Relaxed surfaces of YInAl (P63/mmc)

Miller indices refer to the conventional cell with roughly a = 4.6 Å, c = 14.4 Å. A slab's termination, or an adsorbate's site, needn't be the most stable one. Unless it was free, the lattice is the bulk crystal's, which may come from another functional.

A (10-14) slab (16 Al, 16 In and 16 Y atoms), relaxed in r2SCAN:
48
Lattice="4.6749 0 0 0 21.7905 0 0 0 24.5701" pbc="T T F"
In 0 13.233 7.811
In 2.337 18.67 7.795
Al 0 2.55 8.042
Al 2.337 7.985 7.97
Y 2.337 15.311 8.149
Y 0 20.738 8.104
Y 2.337 4.428 8.211
Y 0 9.914 8.24
In 2.337 1.18 8.442
In 0 6.728 8.652
Al 0 17.646 8.833
Al 2.337 12.308 9.002
Al 0 4.503 10.336
In 2.337 9.921 10.397
In 0 15.393 10.402
Al 2.337 20.957 10.39
Y 0 1.244 10.933
Y 2.337 6.719 10.984
Y 2.337 17.517 11.039
Y 0 12.123 11.105
Al 2.337 14.257 11.25
In 0 19.727 11.166
In 2.337 3.591 11.44
Al 0 9.068 11.536
Al 2.337 1.415 13.034
In 0 6.892 13.13
Al 0 18.017 13.321
In 2.337 12.547 13.404
Y 0 14.757 13.531
Y 2.337 20.151 13.465
Y 0 3.764 13.586
Y 2.337 9.24 13.637
In 0 0.562 14.173
Al 2.337 5.98 14.234
Al 0 11.317 14.18
In 2.337 16.881 14.168
Al 0 19.965 15.568
Al 2.337 14.627 15.737
In 2.337 3.755 15.918
In 0 9.303 16.128
Y 2.337 0.57 16.33
Y 0 6.055 16.359
Y 0 16.963 16.421
Al 2.337 7.933 16.528
Y 2.337 11.535 16.466
Al 0 2.498 16.6
In 0 13.604 16.775
In 2.337 19.041 16.759

A (11-20) slab (20 Al, 20 In and 20 Y atoms), relaxed in r2SCAN:
60
Lattice="8.0972 0 0 0 14.5796 0 0 0 24.6499" pbc="T T F"
In 2.695 1.943 7.383
In 2.695 5.347 7.383
In 5.402 9.232 7.383
In 5.402 12.637 7.383
Al 5.491 2.171 7.513
Al 5.491 5.119 7.513
Al 2.606 9.46 7.513
Al 2.606 12.409 7.513
Y 0 0 7.679
Y 0.033 3.645 7.729
Y 0 7.29 7.679
Y 8.065 10.935 7.729
Y 4.049 0 9.786
Y 4.049 7.29 9.786
Al 1.4 1.861 9.929
Al 1.4 5.429 9.929
Al 6.697 9.151 9.929
Al 6.697 12.719 9.929
In 6.744 1.724 9.965
In 6.744 5.566 9.965
In 1.353 9.014 9.965
In 1.353 12.856 9.965
Y 4.045 3.645 10.057
Y 4.052 10.935 10.057
Y 0 0 12.325
In 2.717 1.651 12.325
Al 5.409 1.888 12.325
Y 0.036 3.645 12.325
Al 5.409 5.402 12.325
In 2.717 5.639 12.325
Y 0 7.29 12.325
In 5.381 8.941 12.325
Al 2.688 9.178 12.325
Y 8.061 10.935 12.325
Al 2.688 12.692 12.325
In 5.381 12.929 12.325
Y 4.045 3.645 14.593
Y 4.052 10.935 14.593
In 6.744 1.724 14.685
Al 1.4 1.861 14.721
Al 1.4 5.429 14.721
In 6.744 5.566 14.685
In 1.353 9.014 14.685
Al 6.697 9.151 14.721
Al 6.697 12.719 14.721
In 1.353 12.856 14.685
Y 4.049 0 14.864
Y 4.049 7.29 14.864
Y 0.033 3.645 16.921
Y 8.065 10.935 16.921
Y 0 0 16.971
Y 0 7.29 16.971
Al 5.491 2.171 17.137
Al 5.491 5.119 17.137
Al 2.606 9.46 17.137
Al 2.606 12.409 17.137
In 2.695 1.943 17.267
In 2.695 5.347 17.267
In 5.402 9.232 17.267
In 5.402 12.637 17.267

A (0001) slab (4 Al, 4 In and 4 Y atoms), relaxed in r2SCAN with the first 6 atoms held:
12
Lattice="4.6749 0 0 -2.3375 4.0486 0 0 0 28.1689" pbc="T T F"
Al 0 2.699 11.245
In 2.337 1.35 11.518
Y 0 0 13.229
In 0 2.699 14.94
Al 2.337 1.35 15.213
Y 0 0 16.874
In 2.337 1.35 7.895
Al 0 2.699 8.169
Y 0 0 9.566
Al 2.337 1.35 18.581
In 0 2.699 18.957
Y 0 0 20.417

A (10-13) slab (32 Al, 32 In and 32 Y atoms), relaxed in r2SCAN:
96
Lattice="4.6749 0 0 0 37.9519 0 0 0 27.8587" pbc="T T F"
In 2.337 3.655 7.714
Y 0 5.755 7.731
In 2.337 8.066 7.819
In 2.337 17.216 8.244
Y 0 19.337 8.35
Y 2.337 0.335 8.548
In 0 36.215 8.492
Al 2.337 21.586 8.574
Al 0 2.763 8.865
Al 0 11.938 9.174
Y 2.337 13.857 9.186
Al 2.337 31.009 9.359
Y 0 32.918 9.424
Al 0 16.359 9.489
In 2.337 10.558 9.717
Al 2.337 35.408 9.776
Al 0 25.576 9.93
Al 2.337 6.229 9.952
Y 2.337 27.45 9.964
In 0 29.787 10.123
Y 0 8.329 10.158
In 2.337 24.108 10.26
In 2.337 19.73 10.601
In 0 0.755 10.745
Y 0 21.937 10.671
In 0 5.155 10.932
Y 2.337 2.963 11.019
In 0 14.205 11.275
Y 2.337 16.58 11.524
In 2.337 33.256 11.545
Al 0 18.736 11.551
Y 0 35.585 11.834
Al 2.337 37.742 11.766
Al 0 27.776 12.009
Al 2.337 8.994 12.192
Y 0 11.182 12.292
Y 2.337 30.16 12.484
Al 2.337 13.704 12.651
Al 2.337 22.67 12.861
Y 0 24.738 12.948
Al 0 32.671 12.853
Y 2.337 5.892 13.139
Al 0 3.779 13.287
In 2.337 27.136 13.279
In 0 8.197 13.44
In 0 17.218 13.799
Y 2.337 19.349 13.84
In 0 21.503 13.777
Y 0 0.464 14.018
In 2.337 2.595 14.06
In 2.337 36.261 14.081
In 2.337 11.615 14.419
Al 2.337 16.033 14.571
In 0 30.629 14.579
Y 0 13.921 14.719
Y 2.337 33.026 14.911
Al 2.337 25.093 15.006
Al 0 35.094 14.998
Al 0 6.108 15.208
Y 0 27.604 15.375
Y 2.337 8.63 15.567
Al 0 10.818 15.667
Al 2.337 29.988 15.85
Y 2.337 22.179 16.025
Al 0 20.022 16.093
Al 2.337 1.076 16.308
Y 0 3.233 16.335
In 0 24.508 16.314
In 2.337 5.607 16.583
Y 0 16.849 16.839
In 2.337 14.657 16.926
In 2.337 19.057 17.113
Y 2.337 35.827 17.188
In 0 0.083 17.257
In 0 33.656 17.598
Y 2.337 11.483 17.701
In 2.337 27.977 17.736
Al 0 13.584 17.906
Y 0 30.314 17.894
Al 2.337 32.188 17.929
In 0 9.254 18.142
Al 0 22.357 18.083
Al 2.337 3.453 18.369
Y 2.337 24.846 18.434
Al 0 26.755 18.5
Y 0 5.956 18.672
Al 2.337 7.874 18.685
Al 2.337 17.049 18.994
Y 0 19.477 19.311
Al 0 36.178 19.285
In 2.337 21.549 19.367
Y 2.337 0.475 19.508
In 0 2.596 19.615
In 0 11.747 20.04
Y 2.337 14.057 20.127
In 0 16.158 20.145

A (11-28) slab (32 Al, 32 In and 32 Y atoms), relaxed in r2SCAN:
96
Lattice="8.0972 0 0 0 23.7117 0 0 0 25.616" pbc="T T F"
In 5.447 2.192 7.821
In 5.357 8.078 7.805
In 2.65 14.047 7.821
In 2.74 19.934 7.805
Y 3.979 4.991 7.86
Y 4.058 10.921 7.882
Y 4.118 16.847 7.86
Y 4.039 22.776 7.882
Al 2.666 8.204 8.01
Al 5.431 20.06 8.01
Al 2.749 2.261 8.098
Al 5.348 14.117 8.098
In 1.327 0.14 9.033
Y 0.059 3.156 9.049
In 6.771 11.996 9.033
Y 8.039 15.012 9.049
In 1.283 6.119 9.092
Y 8.033 9.08 9.053
In 6.814 17.975 9.092
Y 0.064 20.935 9.053
Al 6.672 6.256 9.388
Al 1.425 18.112 9.388
Al 6.742 0.414 9.53
Al 1.355 12.27 9.53
Al 2.67 4.163 10.546
In 2.647 10.036 10.53
Al 5.427 16.019 10.546
In 5.45 21.892 10.53
In 5.418 4.161 10.625
In 2.679 16.017 10.625
Al 5.396 10.23 10.736
Al 2.702 22.086 10.736
Y 4.036 1.155 10.77
Y 3.986 7.066 10.755
Y 4.061 13.011 10.77
Y 4.111 18.922 10.755
Al 6.772 2.194 11.919
In 6.726 8.158 11.903
Al 1.325 14.05 11.919
In 1.371 20.014 11.903
In 1.372 2.402 12.14
Y 8.076 5.25 12.121
Y 8.066 11.182 12.126
In 6.726 14.258 12.14
Y 0.021 17.106 12.121
Y 0.032 23.037 12.126
Al 1.332 8.349 12.196
Al 6.765 20.205 12.196
Al 2.716 0.363 13.42
Al 5.381 12.219 13.42
Y 4.069 3.463 13.495
In 2.677 6.31 13.476
Y 4.017 9.387 13.489
Y 4.028 15.318 13.495
In 5.42 18.166 13.476
Y 4.08 21.242 13.489
In 5.42 0.554 13.713
Al 5.373 6.518 13.697
In 2.678 12.41 13.713
Al 2.724 18.374 13.697
Y 0.013 7.557 14.846
Y 8.085 19.413 14.846
Y 0.062 1.646 14.861
Al 1.347 10.338 14.88
Y 8.035 13.502 14.861
Al 6.75 22.194 14.88
In 6.728 4.551 14.991
In 1.37 16.407 14.991
Al 1.379 4.549 15.07
In 6.696 10.532 15.086
Al 6.718 16.405 15.07
In 1.401 22.388 15.086
Al 5.404 8.298 16.086
Al 2.693 20.154 16.086
Al 5.474 2.456 16.228
Al 2.624 14.312 16.228
In 2.765 2.593 16.524
In 5.332 14.449 16.524
Y 3.99 5.556 16.567
In 2.722 8.572 16.583
Y 3.985 11.489 16.563
Y 4.107 17.412 16.567
In 5.375 20.428 16.583
Y 4.113 23.344 16.563
Al 1.299 6.451 17.518
Al 6.798 18.307 17.518
Al 1.382 0.508 17.606
Al 6.715 12.364 17.606
Y 0.01 9.647 17.734
Y 8.088 21.503 17.734
In 6.789 0.634 17.811
Y 0.07 3.721 17.756
In 6.699 6.521 17.795
In 1.308 12.49 17.811
Y 8.028 15.577 17.756
In 1.399 18.376 17.795

A (11-21) slab (20 Al, 20 In and 20 Y atoms), relaxed in r2SCAN with the first 24 atoms held:
60
Lattice="8.0972 0 0 4.0486 14.7658 0 0 0 26.5692" pbc="T T F"
In 6.748 0.579 11.112
Al 1.35 0.849 11.155
Y 4.049 2.489 11.418
Al 1.35 4.129 11.681
In 6.748 4.399 11.724
Y 4.049 6.088 11.995
In 9.447 7.777 12.266
Al 6.748 8.047 12.309
Y 4.049 9.687 12.572
Al 6.748 11.326 12.835
In 9.447 11.597 12.878
Y 4.049 13.286 13.149
In 2.699 0.209 13.42
Al 5.398 0.479 13.463
Y 8.097 2.119 13.726
Al 5.398 3.758 13.989
In 2.699 4.029 14.032
Y 8.097 5.718 14.303
In 5.398 7.407 14.574
Al 2.699 7.677 14.617
Y 8.097 9.317 14.88
Al 10.796 10.956 15.143
In 5.398 11.227 15.186
Y 8.097 12.916 15.457
In 9.437 9.059 7.432
Al 6.767 9.166 7.752
Y 4.059 10.448 7.986
Al 6.706 11.902 8.087
In 9.485 12.437 8.072
Al 5.48 0.792 8.612
In 2.673 1.327 8.64
Y 4.136 14.034 8.587
Y 8.007 2.852 9.155
In 2.658 4.526 9.173
Al 5.464 4.937 9.315
Y 8.144 6.507 9.656
In 5.322 7.902 9.719
Al 2.642 8.566 9.955
Y 8.069 10.078 10.397
Al 10.768 11.689 10.478
In 5.407 11.997 10.556
Y 8.07 13.674 10.811
In 10.787 14.59 15.741
Al 1.384 0.003 15.801
Y 4.045 1.722 15.975
Al 1.385 3.38 16.326
In 6.726 3.587 16.308
Y 4.054 5.325 16.666
In 9.495 7.218 17.09
Al 6.684 7.347 17.097
Y 4.067 8.984 17.122
Al 6.667 10.425 17.563
In 9.476 10.602 17.675
Y 4.051 12.54 17.698
Al 9.541 14.644 18.232
Y 8.124 1.361 18.288
In 6.752 14.399 18.296
Al 5.486 2.77 18.672
Y 8.074 4.916 18.661
In 2.697 2.991 18.818
